Relaxed structures from a DFT study of interstitial H in amorphous Ga-Zn oxide (Ga:Zn = 5:1)

They can include metastable forms and reference structures, such as a clean host or a free molecule. Learned potentials proposed many of the starting structures, and made any amorphous part.

A periodic cell (Ga60O102Zn12), relaxed in r2SCAN:
174
Lattice="12.7802 0 0 0 12.7802 0 0 0 12.7802" pbc="T T T"
O 3.03 11.597 0.06
O 9.905 12.568 0.08
Ga 9.29 10.735 0.211
O 0.767 2.507 0.337
O 0.806 9.688 0.408
O 3.217 1.549 0.465
Ga 5.097 8.595 0.488
O 11.04 4.582 0.562
Zn 8.283 7.342 0.612
O 5.872 12.729 0.582
Ga 11.831 2.91 0.837
O 2.82 4.743 0.848
O 6.817 4.093 0.857
Ga 4.112 0.047 0.977
O 9.481 9.049 0.962
O 8.391 1.563 1.178
O 1.937 7.327 1.204
Ga 5.742 5.545 1.31
O 4.61 7.05 1.299
Ga 1.7 10.943 1.301
Zn 2.325 3.047 1.501
O 8.281 11.614 1.791
Ga 9.659 0.275 1.981
O 11.178 1.531 1.962
Ga 7.568 2.975 2.05
Ga 3.14 6.12 2.035
O 12.173 7.382 2.004
Ga 6.826 0.094 2.14
O 5.404 9.537 2.078
O 7.144 6.565 2.185
Ga 10.523 8.198 2.169
O 1.222 12.513 2.157
Ga 11.496 5.589 2.318
O 9.761 6.472 2.292
O 12.385 3.922 2.514
O 10.966 11.694 2.497
Ga 1.129 8.112 2.633
Ga 12.32 0.171 2.664
O 6.267 1.826 2.744
O 2.371 9.819 2.69
O 3.873 12.192 2.673
O 4.606 5.055 2.776
Ga 4.109 10.388 3.048
O 8.741 3.962 3.063
Zn 6.183 8.021 3.199
O 2.143 2.403 3.401
Ga 8.353 5.78 3.432
O 2.064 6.561 3.483
Zn 7.852 10.627 3.487
Zn 2.438 0.378 3.664
O 9.088 0.971 3.677
Zn 9.953 2.671 3.829
O 6.546 12.039 3.783
O 10.499 8.959 3.886
Ga 0.176 2.93 3.963
O 7.709 8.863 4.039
Ga 10.754 10.83 4.144
O 12.612 1.138 4.212
O 0.428 8.798 4.203
O 11.621 6.032 4.283
Ga 5.635 1.9 4.472
Ga 5.094 5.29 4.536
O 4.993 7.244 4.558
O 4.654 3.392 4.785
O 6.903 5.128 4.811
O 4.645 10.213 4.844
O 12.291 11.406 4.841
Ga 11.861 7.769 4.894
O 9.186 11.23 4.949
O 4.467 0.568 5.032
Ga 2.81 3.28 4.968
O 11.213 3.38 5.06
O 1.072 4.115 5.102
O 8.942 6.622 5.081
Ga 2.201 6.487 5.25
Zn 1.107 10.329 5.214
Ga 8.539 0.287 5.326
Ga 8.979 8.505 5.337
Ga 5.54 11.833 5.426
O 1.835 12.307 5.432
O 7.154 1.873 5.527
Ga 12.292 5.035 5.703
Ga 4.42 8.558 5.703
Ga 12.736 0.13 5.875
O 3.448 5.228 5.87
O 2.638 8.16 5.964
O 0.55 6.679 6.099
Ga 7.923 5.679 6.274
O 10.727 8.282 6.292
O 2.745 2.156 6.425
O 7.176 12.145 6.356
Ga 3.175 0.307 6.53
O 9.861 0.997 6.464
O 12.698 1.81 6.773
Ga 11.001 2.66 6.801
O 8.106 9.173 6.912
Ga 7.113 2.877 7.023
O 8.48 4.157 7.135
O 0.663 9.776 7.093
O 4.487 11.89 7.112
Ga 1.242 8.063 7.331
O 11.686 4.479 7.362
O 5.038 8.476 7.399
O 11.854 12.18 7.449
Ga 7.916 10.943 7.487
O 5.609 3.925 7.563
Ga 3.793 4.471 7.579
O 7.122 6.615 7.668
Ga 1.374 2.168 7.832
O 2.084 0.43 8.113
Ga 10.952 8.037 8.101
Ga 10.344 0.272 8.219
Ga 6.817 8.487 8.167
O 2.237 3.828 8.292
Ga 12.443 10.703 8.332
O 10.379 2.261 8.533
O 12.64 7.329 8.49
O 7.595 2.167 8.632
Ga 6.199 5.362 8.703
O 6.533 10.442 8.658
O 9.156 11.624 8.666
O 4.402 5.796 8.779
O 10.128 6.578 8.837
O 2.401 7.765 8.766
Ga 5.053 11.542 8.825
Ga 4.207 7.655 8.888
O 10.987 9.657 8.933
Ga 11.578 5.393 8.977
Zn 8.884 3.654 9.128
O 0.387 2.506 9.58
O 8.306 8.688 9.744
O 3.446 11.01 9.723
Ga 2.012 12.262 9.669
O 5.781 8.021 9.789
O 5.434 0.164 9.93
O 0.595 11.116 9.863
O 11.111 0.405 10.001
Ga 6.672 1.486 10.004
Ga 1.491 3.905 10.027
O 7.4 5.012 10.007
O 0.356 5.333 10.042
Ga 1.17 7.013 9.998
Ga 9.529 10.276 10.03
Ga 11.399 2.315 10.128
Zn 8.663 6.755 10.121
O 10.601 4.239 10.186
O 2.41 0.817 10.857
O 5.71 2.702 11.003
O 2.956 3.716 11.027
Ga 6.854 9.179 10.957
O 7.933 0.698 11.093
O 0.543 8.26 11.132
Zn 3.925 2.023 11.28
O 2.578 6.633 11.258
Zn 12.69 10.042 11.466
O 5.626 10.512 11.48
Ga 3.82 10.605 11.476
O 8.211 10.584 11.466
O 10.798 10.613 11.474
O 8.526 3.405 11.705
Ga 6.705 4.123 11.69
Zn 6.746 12.071 11.69
Ga 11.335 12.485 11.663
Ga 9.889 4.699 11.931
O 9.07 6.324 11.94
O 10.906 2.113 11.977
Ga 3.485 5.214 11.958
O 5.32 5.348 12.141
Ga 9.038 1.631 12.197
O 3.582 8.969 12.23
Ga 1.471 0.949 12.444
Ga 1.883 8.146 12.405
O 0.188 12.434 12.429
O 6.746 8.23 12.54

A periodic cell (Ga60O102Zn12), relaxed in r2SCAN:
174
Lattice="12.7802 0 0 0 12.7802 0 0 0 12.7802" pbc="T T T"
O 9.877 12.59 0.033
Ga 9.351 10.715 0.176
O 3.096 11.609 0.185
O 0.781 2.463 0.309
O 3.258 1.579 0.409
O 10.953 4.418 0.536
Zn 8.233 7.319 0.543
Ga 5.113 8.69 0.493
O 0.863 9.717 0.475
O 5.955 0.048 0.652
Ga 11.836 2.779 0.802
O 6.96 4.202 0.797
O 2.806 4.793 0.875
O 9.499 8.966 0.871
Ga 4.186 0.143 1.015
O 8.445 1.605 1.206
Ga 5.799 5.592 1.295
O 4.704 7.163 1.423
O 2.069 7.473 1.364
Zn 2.328 3.049 1.479
Ga 1.805 10.867 1.454
O 8.298 11.562 1.685
O 12.118 7.046 1.821
O 11.264 1.365 1.862
Ga 9.713 0.257 1.971
Ga 7.625 3.062 2.018
Ga 10.533 8.024 2.002
O 1.258 12.546 2.024
Ga 3.235 6.129 2.068
O 5.478 9.671 2.076
Ga 6.936 0.212 2.207
O 7.18 6.614 2.182
Ga 11.323 5.343 2.256
O 9.745 6.349 2.36
O 10.975 11.614 2.443
O 12.278 3.802 2.53
Ga 12.366 0.069 2.653
Ga 0.892 7.566 2.715
O 4.017 12.371 2.741
O 6.322 1.934 2.763
O 4.722 5.095 2.783
O 2.459 10.085 3.029
Zn 7.545 10.403 3.037
Ga 4.238 10.574 3.105
O 8.617 3.991 3.234
Zn 6.01 7.939 3.161
O 2.362 2.279 3.256
Ga 8.291 5.848 3.529
O 2.057 6.255 3.532
Zn 2.411 0.363 3.612
O 9.016 0.768 3.686
O 10.532 8.83 3.67
O 6.671 12.01 3.762
O 7.532 8.847 4.022
Ga 10.912 10.645 4.021
Ga 12.408 2.87 4.098
O 12.633 1.057 4.195
O 0.37 8.52 4.168
O 11.738 5.963 4.447
Ga 5.656 2.056 4.476
Zn 9.067 2.585 4.548
O 4.711 7.345 4.524
Ga 5.06 5.295 4.606
O 12.479 11.281 4.643
Ga 2.692 3.121 4.834
O 4.549 3.456 4.808
Ga 11.599 7.739 4.83
O 6.859 5.355 4.913
O 4.837 10.328 4.859
O 0.94 3.851 5.05
Zn 1.33 10.131 4.956
O 9.357 10.8 4.971
O 10.839 3.183 5.094
O 8.935 6.798 5.117
O 4.668 0.665 5.152
Ga 2.588 6.786 5.178
Ga 8.773 12.579 5.246
Ga 8.85 8.79 5.329
O 7.237 2.224 5.45
Ga 5.678 11.921 5.439
O 1.926 12.322 5.394
Ga 4.489 8.759 5.735
Ga 0.049 0.012 5.813
Ga 12.714 5.195 5.822
O 2.647 8.541 5.845
O 3.634 5.448 5.954
O 1.083 6.548 6.267
O 10.661 8.43 6.254
O 7.296 12.142 6.345
O 9.799 0.776 6.42
O 2.752 2.136 6.384
Ga 7.976 5.836 6.352
Ga 3.244 0.31 6.512
O 12.719 1.745 6.745
Ga 11.148 2.756 6.844
O 7.987 9.269 6.955
O 0.594 9.736 6.98
Ga 7.099 2.993 7.071
O 4.544 11.887 7.125
O 8.472 4.273 7.188
O 11.85 4.52 7.329
Ga 1.268 8.096 7.314
O 11.884 12.106 7.335
O 5.029 8.499 7.428
O 5.591 3.986 7.624
Ga 3.785 4.558 7.572
Ga 7.851 11.005 7.646
Ga 1.411 2.15 7.779
O 7.121 6.68 7.764
Ga 10.925 8.066 8.044
Ga 10.377 0.22 8.122
O 2.142 0.43 8.106
O 2.251 3.838 8.243
Ga 6.792 8.523 8.231
Ga 12.462 10.654 8.269
O 10.374 2.265 8.436
O 12.604 7.324 8.434
O 7.577 2.212 8.645
O 9.178 11.623 8.724
Ga 6.166 5.415 8.755
O 10.112 6.58 8.768
O 2.38 7.852 8.793
O 6.49 10.509 8.802
Ga 11.616 5.454 8.94
O 4.37 5.847 8.856
Ga 4.181 7.706 8.933
O 10.99 9.651 8.928
Ga 4.998 11.613 8.875
Zn 8.893 3.663 9.134
O 0.395 2.535 9.505
O 8.295 8.698 9.747
Ga 1.991 12.269 9.66
O 5.738 8.094 9.837
O 3.44 11.017 9.782
O 0.613 11.079 9.79
O 5.328 0.276 9.932
O 11.155 0.391 9.886
Ga 6.641 1.52 10.018
Ga 11.415 2.296 10.038
Ga 1.493 3.933 9.968
O 0.379 5.383 10.031
Ga 1.153 7.087 10.034
Ga 9.566 10.268 10.046
O 10.632 4.24 10.128
O 7.374 5.077 10.058
Zn 8.68 6.775 10.1
O 2.381 0.785 10.879
O 5.69 2.751 11.009
O 2.936 3.743 11.006
Ga 6.847 9.249 10.964
O 7.892 0.696 11.086
Zn 3.895 2.015 11.235
O 0.529 8.323 11.187
O 2.531 6.675 11.334
Zn 0 10.188 11.518
O 8.221 10.586 11.463
O 10.811 10.634 11.487
Ga 3.814 10.657 11.541
O 8.536 3.363 11.606
O 5.625 10.552 11.615
Ga 11.307 12.564 11.61
Ga 6.696 4.156 11.67
Zn 6.792 12.08 11.812
O 10.924 2.026 11.887
Ga 9.88 4.66 11.864
O 9.132 6.319 11.92
Ga 3.445 5.222 11.965
Ga 9.028 1.606 12.181
O 5.281 5.367 12.198
O 3.572 8.998 12.269
O 0.183 12.369 12.294
Ga 1.495 0.856 12.511
Ga 1.861 8.181 12.489
O 6.733 8.248 12.522

A periodic cell (Ga60HO102Zn12, charge +1), relaxed in r2SCAN:
175
Lattice="12.7802 0 0 0 12.7802 0 0 0 12.7802" pbc="T T T"
O 9.85 12.506 0.066
Ga 9.274 10.684 0.192
O 2.988 11.534 0.2
O 3.186 1.599 0.447
O 0.693 2.368 0.351
O 10.937 4.471 0.579
Zn 8.23 7.323 0.609
Ga 5.125 8.627 0.555
O 5.865 12.695 0.565
O 2.648 4.871 0.835
Ga 4.119 0.14 0.944
Ga 11.775 2.82 0.855
O 6.779 4.067 0.861
O 9.454 9.017 0.962
O 8.413 1.561 1.157
O 4.571 7.026 1.192
Ga 5.713 5.536 1.303
O 2.102 7.698 1.308
O 0.501 9.83 1.333
Zn 2.226 3.104 1.429
H 12.455 10.335 1.416
Ga 1.905 11.007 1.721
O 12.046 7.249 1.827
O 8.258 11.608 1.831
Ga 9.646 0.238 1.963
O 11.15 1.462 1.993
Ga 7.563 2.941 2.033
O 1.2 12.701 2.05
Ga 3.11 6.198 2.062
O 5.377 9.541 2.141
Ga 6.783 0.019 2.151
O 7.092 6.558 2.189
Ga 10.428 8.127 2.195
Ga 11.387 5.503 2.314
O 9.679 6.415 2.303
O 10.975 11.621 2.421
O 12.337 3.891 2.498
Ga 0.821 8.018 2.523
O 4.543 5.089 2.748
O 3.866 12.404 2.659
Ga 12.305 0.119 2.794
O 6.303 1.753 2.756
O 8.71 3.93 3.072
Zn 6.207 8.048 3.231
O 2.577 10.204 3.233
Ga 4.441 10.691 3.235
O 2.115 2.526 3.402
O 1.873 6.459 3.41
Ga 8.287 5.742 3.456
Zn 7.881 10.642 3.552
Zn 2.448 0.546 3.665
O 9.067 0.941 3.665
O 6.285 11.801 3.677
Zn 9.948 2.647 3.83
O 10.521 8.93 3.876
Ga 0.179 2.994 3.973
O 7.767 8.847 4.022
O 0.393 8.752 4.128
Ga 10.826 10.79 4.109
O 12.571 1.226 4.244
O 11.607 6.046 4.253
Ga 5.66 1.924 4.473
Ga 5.079 5.304 4.506
O 4.99 7.24 4.524
O 12.433 11.507 4.579
O 4.673 3.411 4.716
O 6.888 5.134 4.812
Ga 11.881 7.756 4.949
Zn 1.31 10.361 4.893
O 9.271 11.246 4.93
Ga 2.818 3.386 4.959
O 4.756 10.223 5.032
O 4.526 0.603 5.098
O 11.165 3.419 5.082
O 1.025 4.172 5.144
O 8.937 6.595 5.095
Ga 2.08 6.451 5.186
Ga 8.615 0.308 5.342
Ga 8.985 8.472 5.356
O 1.88 12.535 5.435
O 7.183 1.88 5.519
Ga 5.543 11.862 5.587
Ga 12.214 5.054 5.712
Ga 4.423 8.523 5.7
Ga 0.024 0.181 5.844
O 3.404 5.221 5.795
O 2.649 8.081 5.913
O 0.475 6.727 6.13
Ga 7.917 5.662 6.289
O 10.711 8.279 6.301
O 7.244 12.14 6.298
O 9.867 1.052 6.475
O 2.845 2.353 6.501
Ga 3.216 0.466 6.576
O 12.704 1.853 6.811
Ga 10.99 2.682 6.82
O 0.734 9.889 6.833
O 8.1 9.179 6.904
Ga 7.093 2.873 7.019
O 8.464 4.145 7.159
O 4.493 12.02 7.211
Ga 1.317 8.208 7.273
O 11.806 12.171 7.275
O 11.633 4.508 7.389
O 5.048 8.428 7.391
O 5.586 3.932 7.527
Ga 3.755 4.445 7.527
Ga 7.92 10.944 7.487
O 7.149 6.607 7.694
Ga 1.359 2.297 7.855
Ga 10.958 8.079 8.112
Ga 12.451 10.691 8.117
Ga 10.36 0.269 8.192
O 2.13 0.592 8.155
Ga 6.815 8.485 8.158
O 2.153 3.987 8.291
O 12.73 7.719 8.517
O 7.536 2.146 8.629
O 10.353 2.262 8.556
O 6.51 10.46 8.62
Ga 6.169 5.353 8.687
O 4.374 5.792 8.738
O 9.128 11.673 8.665
O 2.429 7.911 8.787
O 10.951 9.753 8.822
O 10.196 6.629 8.914
Ga 4.215 7.648 8.884
Ga 5.036 11.546 8.902
Ga 11.487 5.315 9.042
Zn 8.826 3.598 9.162
O 0.353 2.653 9.59
O 0.617 11.103 9.631
Ga 1.994 12.3 9.622
O 8.302 8.698 9.725
O 5.792 8.013 9.789
O 3.408 11.03 9.757
O 11.206 0.364 9.929
O 5.353 0.195 9.986
Ga 6.601 1.499 10.009
Ga 1.428 4.088 10.02
O 7.363 4.998 10.006
O 0.291 5.541 10.013
Ga 1.092 7.256 9.968
Ga 9.526 10.293 10
Ga 11.404 2.281 10.123
Zn 8.62 6.758 10.107
O 10.566 4.199 10.242
Ga 6.833 9.192 10.945
O 2.333 0.708 10.963
O 5.623 2.705 10.999
O 2.858 3.719 11.032
O 7.908 0.705 11.052
Zn 3.807 2.002 11.243
O 2.548 6.574 11.195
O 0.762 8.522 11.312
Zn 12.752 10.255 11.289
O 5.612 10.563 11.389
O 8.199 10.582 11.45
O 10.793 10.585 11.435
Ga 3.807 10.67 11.51
Ga 11.258 12.508 11.642
O 8.479 3.381 11.68
Ga 6.655 4.094 11.682
Zn 6.757 12.077 11.676
O 9.024 6.318 11.935
O 10.887 1.973 11.955
Ga 9.812 4.689 11.951
Ga 3.468 5.162 11.97
O 5.284 5.317 12.135
Ga 8.99 1.618 12.179
O 3.682 8.993 12.199
Ga 2.164 7.972 12.343
O 0.156 12.173 12.285
Ga 1.413 0.751 12.589
O 6.746 8.289 12.556

A periodic cell (Ga60HO102Zn12, charge +1), relaxed in HSE06:
175
Lattice="12.7802 0 0 0 12.7802 0 0 0 12.7802" pbc="T T T"
O 9.858 12.496 0.075
Ga 9.283 10.686 0.188
O 2.992 11.525 0.2
O 0.688 2.37 0.346
O 3.176 1.585 0.443
O 10.942 4.472 0.574
Zn 8.234 7.337 0.596
Ga 5.122 8.619 0.558
O 5.854 12.697 0.575
O 2.658 4.859 0.84
Ga 4.107 0.129 0.946
Ga 11.772 2.822 0.854
O 6.761 4.06 0.863
O 9.465 9.026 0.969
O 8.438 1.58 1.159
O 4.558 7.016 1.17
Ga 5.708 5.536 1.301
O 2.083 7.678 1.299
O 0.503 9.825 1.339
Zn 2.221 3.094 1.428
H 12.459 10.324 1.424
Ga 1.902 11.005 1.716
O 12.037 7.245 1.841
O 8.256 11.629 1.84
Ga 9.645 0.249 1.969
O 11.165 1.445 1.962
Ga 7.557 2.937 2.025
Ga 3.107 6.194 2.056
O 5.359 9.525 2.146
O 1.196 12.687 2.058
Ga 6.766 0.004 2.162
O 7.089 6.561 2.18
Ga 10.424 8.126 2.206
Ga 11.382 5.502 2.317
O 9.679 6.415 2.313
O 10.974 11.631 2.438
O 12.313 3.884 2.505
Ga 0.818 8.005 2.524
O 4.544 5.106 2.748
O 3.865 12.398 2.66
Ga 12.3 0.129 2.778
O 6.323 1.74 2.77
O 8.68 3.938 3.076
Zn 6.212 8.049 3.241
O 2.573 10.208 3.226
Ga 4.433 10.684 3.236
O 2.104 2.522 3.403
O 1.884 6.464 3.412
Ga 8.275 5.749 3.452
Zn 7.888 10.65 3.561
Zn 2.433 0.537 3.657
O 9.08 0.951 3.677
O 6.271 11.781 3.675
Zn 9.894 2.678 3.883
O 10.526 8.934 3.879
Ga 0.167 2.985 3.973
O 7.777 8.851 4.023
O 0.393 8.732 4.129
Ga 10.831 10.793 4.113
O 12.564 1.218 4.239
O 11.601 6.039 4.263
Ga 5.662 1.928 4.479
Ga 5.071 5.306 4.503
O 4.99 7.242 4.532
O 12.432 11.495 4.599
O 4.663 3.41 4.694
O 6.875 5.149 4.812
Zn 1.297 10.351 4.888
O 9.278 11.253 4.928
Ga 2.812 3.376 4.955
Ga 11.879 7.747 4.951
O 4.745 10.223 5.034
O 4.537 0.603 5.1
O 11.165 3.412 5.097
O 1.018 4.163 5.136
O 8.919 6.596 5.093
Ga 2.081 6.453 5.186
Ga 8.629 0.303 5.347
Ga 8.983 8.467 5.359
O 1.88 12.54 5.435
O 7.174 1.884 5.534
Ga 5.542 11.86 5.585
Ga 12.22 5.049 5.714
Ga 4.42 8.525 5.7
Ga 0.027 0.176 5.839
O 3.397 5.213 5.791
O 2.654 8.069 5.925
O 0.479 6.72 6.128
Ga 7.901 5.669 6.286
O 10.709 8.264 6.301
O 7.249 12.129 6.283
O 9.868 1.049 6.487
O 2.846 2.345 6.49
Ga 3.219 0.464 6.567
O 12.717 1.847 6.807
Ga 11.014 2.673 6.83
O 0.736 9.879 6.841
O 8.101 9.18 6.903
Ga 7.088 2.877 7.029
O 8.441 4.158 7.161
O 4.498 12.026 7.209
Ga 1.323 8.204 7.278
O 11.817 12.178 7.283
O 11.64 4.508 7.391
O 5.051 8.429 7.385
O 5.582 3.934 7.53
Ga 3.76 4.455 7.523
Ga 7.92 10.943 7.482
O 7.144 6.612 7.694
Ga 1.373 2.288 7.849
Ga 10.973 8.079 8.109
Ga 12.456 10.694 8.113
Ga 10.365 0.263 8.194
O 2.146 0.593 8.154
Ga 6.813 8.491 8.155
O 2.174 3.966 8.294
O 12.74 7.713 8.516
O 7.53 2.16 8.638
O 10.361 2.263 8.554
O 6.508 10.461 8.605
Ga 6.174 5.355 8.684
O 4.382 5.8 8.724
O 9.136 11.662 8.655
O 2.435 7.908 8.79
O 10.961 9.75 8.82
O 10.214 6.635 8.917
Ga 4.221 7.651 8.873
Ga 5.041 11.551 8.896
Ga 11.492 5.313 9.042
Zn 8.826 3.608 9.153
O 0.353 2.655 9.583
O 0.627 11.11 9.62
Ga 2.005 12.302 9.617
O 8.302 8.709 9.729
O 5.791 8.029 9.78
O 3.419 11.042 9.764
O 11.195 0.367 9.933
O 5.383 0.185 9.981
Ga 6.61 1.5 10.017
Ga 1.43 4.084 10.009
O 7.356 5.003 10.007
O 0.302 5.538 9.999
Ga 1.098 7.255 9.97
Ga 9.526 10.291 9.994
Ga 11.405 2.28 10.119
Zn 8.636 6.768 10.107
O 10.566 4.203 10.239
Ga 6.832 9.197 10.944
O 2.337 0.712 10.954
O 5.627 2.702 11.001
O 2.851 3.732 11.034
O 7.91 0.719 11.069
O 2.544 6.575 11.203
Zn 3.802 2.021 11.251
O 0.768 8.522 11.308
Zn 12.744 10.25 11.264
O 5.616 10.563 11.387
O 10.792 10.589 11.422
O 8.203 10.582 11.454
Ga 3.816 10.667 11.512
Ga 11.254 12.51 11.644
O 8.478 3.399 11.692
Ga 6.65 4.094 11.682
Zn 6.758 12.081 11.684
O 10.88 1.98 11.944
Ga 9.818 4.695 11.948
O 9.04 6.326 11.932
Ga 3.464 5.168 11.976
O 5.279 5.308 12.136
Ga 8.994 1.639 12.182
O 3.679 8.999 12.21
Ga 2.166 7.974 12.342
O 0.157 12.188 12.273
Ga 1.406 0.765 12.564
O 6.74 8.294 12.552

A periodic cell (Ga60O102Zn12), relaxed in r2SCAN:
174
Lattice="12.7802 0 0 0 12.7802 0 0 0 12.7802" pbc="T T T"
O 9.879 12.561 0.05
Ga 9.287 10.732 0.209
O 3.029 11.564 0.17
O 0.735 2.393 0.299
O 3.234 1.548 0.383
Zn 8.212 7.316 0.525
Ga 5.101 8.634 0.545
O 10.947 4.461 0.555
O 5.928 12.772 0.623
Ga 11.815 2.824 0.825
O 6.997 4.232 0.758
O 2.815 4.718 0.797
O 9.369 9.019 0.949
Ga 4.161 0.117 0.973
O 0.609 9.721 0.982
O 8.438 1.617 1.19
Ga 5.796 5.614 1.231
O 4.534 7.033 1.197
Zn 2.276 3.018 1.45
O 1.963 7.317 1.404
Ga 1.827 10.939 1.554
O 11.95 7.2 1.728
O 8.303 11.638 1.775
O 11.235 1.401 1.875
Ga 9.682 0.303 2.005
Ga 7.557 3.043 1.982
O 1.267 12.645 2.013
Ga 3.19 5.99 2.086
Ga 10.349 8.063 2.112
O 5.429 9.592 2.103
Ga 6.851 0.153 2.213
O 7.131 6.671 2.152
Ga 0.627 8.27 2.162
Ga 11.35 5.445 2.33
O 9.669 6.349 2.379
O 12.261 3.831 2.529
O 10.972 11.664 2.474
Ga 12.36 0.114 2.638
O 6.27 1.905 2.742
O 4.819 5.042 2.705
O 3.986 12.391 2.705
O 2.532 10.151 3.087
O 8.523 3.997 3.2
Zn 6.196 8.078 3.207
Ga 4.341 10.627 3.163
O 2.285 2.362 3.264
Zn 7.886 10.574 3.368
Ga 8.211 5.832 3.517
Zn 2.453 0.467 3.636
O 8.97 0.852 3.717
O 2.329 5.629 3.663
O 6.513 11.917 3.729
O 10.64 8.856 3.764
O 0.569 8.462 3.984
O 7.798 8.837 3.997
Ga 10.953 10.692 4.05
Ga 12.357 2.868 4.084
O 12.554 1.056 4.217
O 11.652 5.957 4.311
Ga 5.582 2.16 4.447
O 4.848 7.383 4.411
Zn 9.004 2.69 4.533
Ga 4.975 5.41 4.54
O 12.545 11.264 4.651
Ga 2.604 3.359 4.765
O 4.487 3.57 4.822
Ga 11.877 7.722 4.812
O 6.797 5.358 4.901
Zn 1.403 10.137 4.89
O 4.81 10.321 4.949
O 9.371 10.964 4.921
O 4.644 0.723 5.115
O 10.797 3.234 5.11
O 0.794 3.846 5.141
Ga 2.292 6.695 5.083
O 8.94 6.675 5.152
Ga 8.835 12.727 5.307
O 7.177 2.24 5.429
Ga 9.002 8.577 5.38
O 1.945 12.409 5.396
Ga 5.652 11.967 5.48
Ga 4.46 8.654 5.681
Ga 0.076 0.017 5.822
Ga 12.441 5.137 5.788
O 2.621 8.399 5.795
O 3.57 5.619 6.03
O 0.684 6.713 6.089
O 10.788 8.317 6.235
O 2.697 2.264 6.321
O 7.334 12.17 6.315
Ga 7.909 5.758 6.35
Ga 3.243 0.452 6.498
O 9.847 0.895 6.502
O 12.66 1.722 6.786
Ga 11.025 2.637 6.845
O 8.091 9.224 6.939
O 0.685 9.806 6.931
Ga 7.043 2.96 7.073
O 4.567 12.042 7.144
O 8.442 4.21 7.189
Ga 1.304 8.146 7.29
O 11.851 12.075 7.313
O 11.721 4.49 7.358
O 5.048 8.452 7.372
Ga 3.762 4.594 7.542
O 5.559 3.976 7.622
Ga 7.901 10.982 7.577
Ga 1.375 2.241 7.729
O 7.145 6.657 7.785
O 2.153 0.53 8.104
Ga 10.986 8.053 8.054
Ga 10.409 0.2 8.198
O 2.189 3.935 8.211
Ga 6.809 8.521 8.191
Ga 12.48 10.638 8.244
O 10.351 2.236 8.536
O 12.711 7.505 8.496
O 7.535 2.143 8.619
O 6.495 10.496 8.683
O 9.171 11.624 8.725
Ga 6.164 5.386 8.76
O 10.185 6.597 8.82
O 2.42 7.861 8.766
O 4.381 5.824 8.887
Ga 4.215 7.674 8.882
O 10.977 9.666 8.887
Ga 5.01 11.6 8.861
Ga 11.559 5.35 9.002
Zn 8.857 3.589 9.171
O 0.376 2.601 9.5
Ga 1.973 12.269 9.601
O 3.429 11.008 9.738
O 5.753 8.103 9.799
O 8.297 8.697 9.751
O 0.627 11.041 9.774
O 11.24 0.349 9.921
O 5.355 0.201 10.004
Ga 6.637 1.485 10.025
Ga 1.481 3.997 9.95
O 7.408 5.016 10.018
O 0.354 5.456 10.026
Ga 1.13 7.178 10.003
Ga 11.436 2.277 10.092
Zn 8.669 6.759 10.071
Ga 9.561 10.243 10.051
O 10.619 4.215 10.187
O 2.339 0.718 10.892
O 2.939 3.68 10.936
O 5.68 2.701 11.018
Ga 6.83 9.221 10.966
O 7.914 0.675 11.076
Zn 3.863 1.954 11.206
O 2.595 6.546 11.226
O 0.761 8.399 11.344
O 5.591 10.534 11.546
Ga 3.781 10.634 11.504
O 8.199 10.582 11.469
O 10.81 10.572 11.501
O 8.544 3.334 11.581
Ga 6.719 4.108 11.643
Zn 0.031 10.172 11.626
Ga 11.304 12.493 11.636
Zn 6.745 12.073 11.746
O 10.926 1.995 11.913
Ga 9.854 4.667 11.903
Ga 3.528 5.105 11.917
O 9.094 6.321 11.902
O 5.335 5.332 12.094
Ga 9.036 1.586 12.183
O 3.567 9.006 12.315
O 0.189 12.213 12.319
Ga 1.468 0.779 12.535
Ga 2.134 7.856 12.461
O 6.695 8.227 12.515
